Relaxed surfaces of HfMnCrO7 (R-3)

Miller indices refer to the conventional cell with roughly a = 5.0 Å, c = 29.1 Å. A slab's termination, or an adsorbate's site, needn't be the most stable one. Unless it was free, the lattice is the bulk crystal's, which may come from another functional.

A (0001) slab (2 Cr, 2 Hf, 2 Mn and 14 O atoms, net moment 6 μB), relaxed in r2SCAN+rVV10+U:
20
Lattice="4.9298 0 0 -2.4649 4.2693 0 0 0 26.2847" pbc="T T F"
O 0 0 7.497
Cr 0 0 9.053
O 0.689 1.395 9.652
O -1.601 2.975 9.652
O 0.912 4.168 9.652
Hf 0 2.846 10.932
O 1.593 0.088 12.117
O 4.057 1.336 12.117
O 1.744 2.846 12.117
Mn 0 0 13.143
Mn 2.465 1.423 13.141
O 3.337 0.087 14.167
O 0.872 1.335 14.167
O 3.185 2.846 14.167
Hf 0 2.846 15.352
O 1.776 0.028 16.633
O 4.018 1.524 16.633
O 1.601 2.718 16.633
Cr 2.465 1.423 17.232
O 2.465 1.423 18.788

A (0001) slab (4 Cr, 4 Hf, 4 Mn and 28 O atoms, net moment 12 μB), relaxed in r2SCAN+rVV10+U with the first 22 atoms held:
40
Lattice="4.9298 0 0 -2.4649 4.2693 0 0 0 37.981" pbc="T T F"
Mn 0 0 13.144
Mn 2.465 1.423 13.141
O 3.337 0.086 14.167
O 0.871 1.336 14.167
O 3.186 2.846 14.167
Hf 0 2.846 15.354
O 1.769 0.033 16.625
O 4.016 1.515 16.625
O 1.609 2.721 16.625
Cr 2.465 1.423 17.224
O 2.465 1.423 18.785
O 0 2.846 19.196
Cr 0 2.846 20.757
O 0.855 1.549 21.356
O -1.552 2.754 21.356
O 0.696 4.236 21.356
Hf 2.465 1.423 22.627
O -0.722 1.423 23.814
O 1.593 2.933 23.814
O -0.872 4.183 23.814
Mn 0 0 24.837
Mn 0 2.846 24.84
O 0 0 7.497
Cr 0 0 9.053
O 0.689 1.395 9.652
O -1.601 2.975 9.652
O 0.912 4.168 9.652
Hf 0 2.846 10.932
O 1.593 0.088 12.117
O 4.057 1.336 12.117
O 1.744 2.846 12.117
O 0.72 1.423 25.864
O -1.593 2.934 25.864
O 0.872 4.182 25.864
Hf 2.465 1.423 27.049
O 1.553 0.101 28.329
O 4.066 1.294 28.329
O 1.776 2.874 28.329
Cr 0 0 28.928
O 0 0 30.484
